Relaxed structures: Cc BiScO3(010) on F-43m GaAs(110)

1 cell of BiScO3(010) on 4 of GaAs(110), with [100] along [1-1-1]; the film is strained by −0.6% and −3.4% in the plane and +1.7% along its normal. The learned potential PET-MAD placed the film on the substrate, for up to three pairs of terminations. DFT then relaxed up to 6 Å on each side of the interface, with the rest of the substrate held and the rest of the film rigid, and the same atoms of each slab alone.

The strained slab of Cc BiScO3(010) alone (28 Bi, 84 O and 28 Sc atoms), relaxed in r2SCAN+rVV10:
140
Lattice="7.9899 5.6497 0 -7.9899 5.6497 0 0 0 34.56" pbc="T T F"
Bi -2.273 3.146 6.878
O 3.22 7.507 7.338
O 0.092 7.506 7.354
O -3.619 4.503 7.608
O -0.593 4.121 7.672
O 5.976 6.948 8.105
Bi 1.637 8.615 8.104
O -6.215 6.397 8.285
Sc -0.218 5.896 8.504
Sc -4.211 5.975 8.72
Sc -0.166 0.657 8.81
Sc 4.031 6.427 8.763
Bi 1.778 3.158 8.945
O 1.961 5.585 9.004
Bi -2.159 8.881 9.001
O -2.103 6.57 9.099
O -4.251 7.982 9.513
O -0.444 10.304 9.818
O 4.605 4.819 9.949
O 0.698 7.774 10.047
O 0.129 2.091 10.091
O 3.582 7.516 10.339
O -4.01 5.151 10.512
O -0.289 5.192 10.528
O 1.974 3.689 11.108
Bi 1.799 6.224 11.069
O -2.01 8.453 11.125
Bi -2.16 6.131 11.308
Sc 3.949 3.465 11.497
Sc -0.021 9.119 11.507
Sc -4.128 3.423 11.609
Sc -0.093 3.438 11.628
Bi 5.838 6.194 11.919
O -2.094 2.988 11.977
Bi -6.076 6.366 11.979
O 1.901 9.642 12.029
O -4.335 7.508 12.767
O -0.559 10.652 12.786
O 4.256 4.954 12.852
O 0.454 2.015 12.996
O -3.566 4.793 13.188
O 0.232 7.829 13.233
O 3.407 7.799 13.233
O -0.433 4.715 13.257
O -6.091 5.756 14.117
O 5.896 6.787 14.114
Bi -2.083 3.537 14.157
Bi 1.858 9.007 14.173
Sc -0.105 0.626 14.502
Sc -4.091 6.279 14.514
Sc -0.102 6.277 14.54
Sc 3.898 6.278 14.528
Bi 1.851 3.357 14.867
O 1.901 5.759 14.927
O -2.093 6.789 14.928
Bi -2.087 9.186 14.886
O 0.229 2.176 15.812
O -4.584 7.805 15.803
O -0.434 10.36 15.783
O 4.428 4.798 15.862
O 0.429 7.618 16.134
O -3.763 5.004 16.178
O -0.588 4.974 16.179
O 3.561 7.54 16.203
O 1.901 3.962 17.059
Bi -2.137 6.182 17.119
Bi 1.912 6.362 17.103
O -2.096 8.581 17.063
Sc 3.89 3.451 17.448
Sc -4.097 3.452 17.486
Sc -0.097 3.453 17.474
Sc -0.096 9.104 17.46
Bi 5.846 6.182 17.813
Bi -6.082 6.361 17.832
O -2.094 2.934 17.873
O 1.902 9.614 17.874
O -4.428 7.536 18.729
O -0.589 10.63 18.749
O 0.433 1.974 18.807
O 4.224 5.001 18.758
O -0.433 4.715 19.149
O -3.566 4.793 19.08
O 0.232 7.829 19.124
O 3.407 7.799 19.125
Bi -2.083 3.537 20.049
O -6.091 5.756 20.009
O 5.896 6.787 20.005
Bi 1.858 9.007 20.065
Sc -0.105 0.626 20.393
Sc -4.091 6.279 20.406
Sc -0.102 6.277 20.431
Sc 3.898 6.278 20.42
Bi 1.851 3.357 20.759
O 1.901 5.759 20.819
O -2.093 6.789 20.82
Bi -2.087 9.186 20.778
O 0.229 2.176 21.703
O -4.584 7.805 21.694
O -0.434 10.36 21.674
O 4.428 4.798 21.753
O 0.429 7.618 22.025
O -3.763 5.004 22.07
O -0.588 4.974 22.07
O 3.561 7.54 22.094
O 1.915 4.01 22.897
Bi 1.908 6.372 22.948
O -2.084 8.656 22.945
Bi -2.165 6.193 23.049
Sc 3.882 3.43 23.31
Sc -0.09 9.117 23.323
Sc -4.065 3.472 23.426
Sc -0.034 3.482 23.377
Bi 5.862 6.145 23.692
O -2.006 2.8 23.77
Bi -6.096 6.257 23.838
O 1.948 9.303 23.851
O -0.248 10.916 24.391
O -4.23 7.432 24.482
O 4.119 4.964 24.681
O 0.801 2.185 24.857
O -3.366 4.838 24.86
O -0.421 4.679 25.025
O -0.075 7.9 24.992
O 3.759 8.063 25.448
O 5.962 6.639 25.831
Bi -2.159 3.307 25.918
O -5.954 5.64 25.934
Bi 1.678 8.833 26.046
Sc -0.243 6.292 26.129
Sc -3.934 6.403 26.184
Sc 3.718 6.151 26.288
Sc -0.065 0.456 26.419
O 1.726 6.542 26.648
Bi 1.638 3.24 26.722
Bi -2.383 9.225 26.755
O -2.041 6.561 26.889
O -0.461 9.991 27.244
O -4.65 7.873 27.291
O 0.193 2.071 27.549
O 4.439 5.005 27.669
